Relaxed surfaces of VCu2Br5 (Cm)

Miller indices refer to the conventional cell with roughly a = 12.8 Å, b = 3.8 Å, c = 9.4 Å, beta = 119.5°. A slab's termination, or an adsorbate's site, needn't be the most stable one. Unless it was free, the lattice is the bulk crystal's, which may come from another functional.

A (20-1) slab (10 Br, 4 Cu and 2 V atoms, net moment 4 μB), relaxed in r2SCAN with the first 8 atoms held:
16
Lattice="3.8561 0 0 1.928 8.2904 0 0 0 25.9066" pbc="T T F"
Br 1.928 4.847 5.966
Cu 3.856 3.941 7.014
Br 3.856 1.619 7.633
Cu 1.928 5.464 8.315
Br 3.856 6.952 8.729
V 1.928 1.198 9.42
Br 1.928 3.698 10
Br 3.856 0.795 11.066
Cu 1.928 4.544 12.355
Br 3.856 5.96 12.48
Br 1.928 2.665 13.889
Cu 3.856 6.758 14.747
Br 1.928 8.159 15.188
V 3.856 2.46 15.691
Br 3.856 4.869 16.224
Br 1.928 2.031 17.318

A (20-1) slab with H added as an adsorbate (20 Br, 8 Cu, 1 H and 4 V atoms, net moment 9 μB), relaxed in r2SCAN with the first 16 atoms held:
33
Lattice="7.7122 0 0 1.928 8.2904 0 0 0 25.9066" pbc="T T F"
Br 1.928 2.001 6.044
Br 5.784 2.001 6.044
Br 3.856 4.855 7.133
Br 7.712 4.855 7.133
V 3.856 2.444 7.668
V 7.712 2.444 7.668
Br 1.928 8.146 8.214
Br 5.784 8.146 8.214
Cu 3.856 6.73 8.631
Cu 7.712 6.73 8.631
Br 1.928 2.667 9.458
Br 5.784 2.667 9.458
Br 3.856 5.913 10.895
Br 7.712 5.913 10.895
Cu 1.928 4.494 11.066
Cu 5.784 4.494 11.066
Br 3.839 0.645 12.406
Br 7.674 0.676 12.401
Br 2.079 3.609 13.332
Br 5.799 3.687 13.432
V 1.895 1.085 14.042
V 5.766 1.151 14.021
Br 3.758 6.763 14.794
Br 7.625 6.967 14.863
H 8.31 4.264 15.06
Cu 1.762 5.32 15.057
Cu 5.743 5.309 15.245
Br 3.829 1.55 15.83
Br 7.696 1.588 15.822
Cu 7.672 3.938 16.433
Cu 3.841 3.751 16.672
Br 1.931 4.845 17.54
Br 5.775 4.757 17.625

A (20-1) slab with H added as an adsorbate (20 Br, 8 Cu, 1 H and 4 V atoms, net moment 9.1 μB), relaxed in r2SCAN with the first 16 atoms held:
33
Lattice="7.7122 0 0 1.928 8.2904 0 0 0 25.9066" pbc="T T F"
Br 1.928 4.847 5.966
Br 5.784 4.847 5.966
Cu 3.856 3.941 7.014
Cu 7.712 3.941 7.014
Br 3.856 1.619 7.633
Br 7.712 1.619 7.633
Cu 1.928 5.464 8.315
Cu 5.784 5.464 8.315
Br 3.856 6.952 8.729
Br 7.712 6.952 8.729
V 1.928 1.198 9.42
V 5.784 1.198 9.42
Br 1.928 3.698 10
Br 5.784 3.698 10
Br 3.856 0.795 11.066
Br 7.712 0.795 11.066
Cu 1.843 4.511 12.336
Cu 5.867 4.522 12.341
Br 3.853 5.891 12.433
Br 7.716 6.023 12.455
Br 1.919 2.699 13.934
Br 5.812 2.719 13.957
Cu 3.813 7.401 14.182
Cu 7.736 6.75 14.716
H 3.769 5.734 15.197
Br 5.792 8.128 15.264
Br 9.613 8.197 15.294
V 3.865 2.39 15.724
V 7.71 2.538 15.763
Br 7.725 4.948 16.295
Br 3.877 4.942 16.445
Br 1.911 2.068 17.38
Br 5.791 2.086 17.414

A (20-1) slab (20 Br, 8 Cu and 4 V atoms, net moment 8.1 μB), relaxed in r2SCAN with the first 16 atoms held:
32
Lattice="7.7122 0 0 1.928 8.2904 0 0 0 25.9066" pbc="T T F"
Br 1.928 2.001 6.044
Br 5.784 2.001 6.044
Br 3.856 4.855 7.133
Br 7.712 4.855 7.133
V 3.856 2.444 7.668
V 7.712 2.444 7.668
Br 1.928 8.146 8.214
Br 5.784 8.146 8.214
Cu 3.856 6.73 8.631
Cu 7.712 6.73 8.631
Br 1.928 2.667 9.458
Br 5.784 2.667 9.458
Br 3.856 5.913 10.895
Br 7.712 5.913 10.895
Cu 1.928 4.494 11.066
Cu 5.784 4.494 11.066
Br 3.872 0.691 12.329
Br 7.726 0.691 12.329
Br 1.943 3.652 13.389
Br 5.803 3.652 13.388
V 1.941 1.106 13.961
V 5.802 1.108 13.962
Br 3.872 6.883 14.698
Br 7.729 6.888 14.705
Cu 1.943 5.391 15.091
Cu 5.803 5.392 15.089
Br 3.871 1.549 15.745
Br 7.728 1.551 15.746
Cu 3.863 3.861 16.384
Cu 7.722 3.871 16.372
Br 1.937 4.761 17.44
Br 5.792 4.758 17.437

A (20-1) slab with CO added as an adsorbate (20 Br, 1 C, 8 Cu, 1 O and 4 V atoms, net moment 8.1 μB), relaxed in r2SCAN with the first 16 atoms held:
34
Lattice="7.7122 0 0 1.928 8.2904 0 0 0 25.9066" pbc="T T F"
Br 1.928 4.847 5.966
Br 5.784 4.847 5.966
Cu 3.856 3.941 7.014
Cu 7.712 3.941 7.014
Br 3.856 1.619 7.633
Br 7.712 1.619 7.633
Cu 1.928 5.464 8.315
Cu 5.784 5.464 8.315
Br 3.856 6.952 8.729
Br 7.712 6.952 8.729
V 1.928 1.198 9.42
V 5.784 1.198 9.42
Br 1.928 3.698 10
Br 5.784 3.698 10
Br 3.856 0.795 11.066
Br 7.712 0.795 11.066
Cu 1.938 4.548 12.348
Cu 5.794 4.546 12.349
Br 3.863 5.962 12.482
Br 7.718 5.962 12.482
Br 1.94 2.675 13.895
Br 5.794 2.673 13.895
Cu 3.845 6.748 14.756
Cu 7.702 6.748 14.758
Br 1.913 8.165 15.16
Br 5.77 8.159 15.183
V 3.843 2.464 15.693
V 7.7 2.462 15.693
Br 3.796 4.87 16.244
Br 7.645 4.868 16.242
Br 1.877 2.022 17.316
Br 5.735 2.019 17.317
O 1.869 7.196 18.819
C 1.827 6.165 19.271
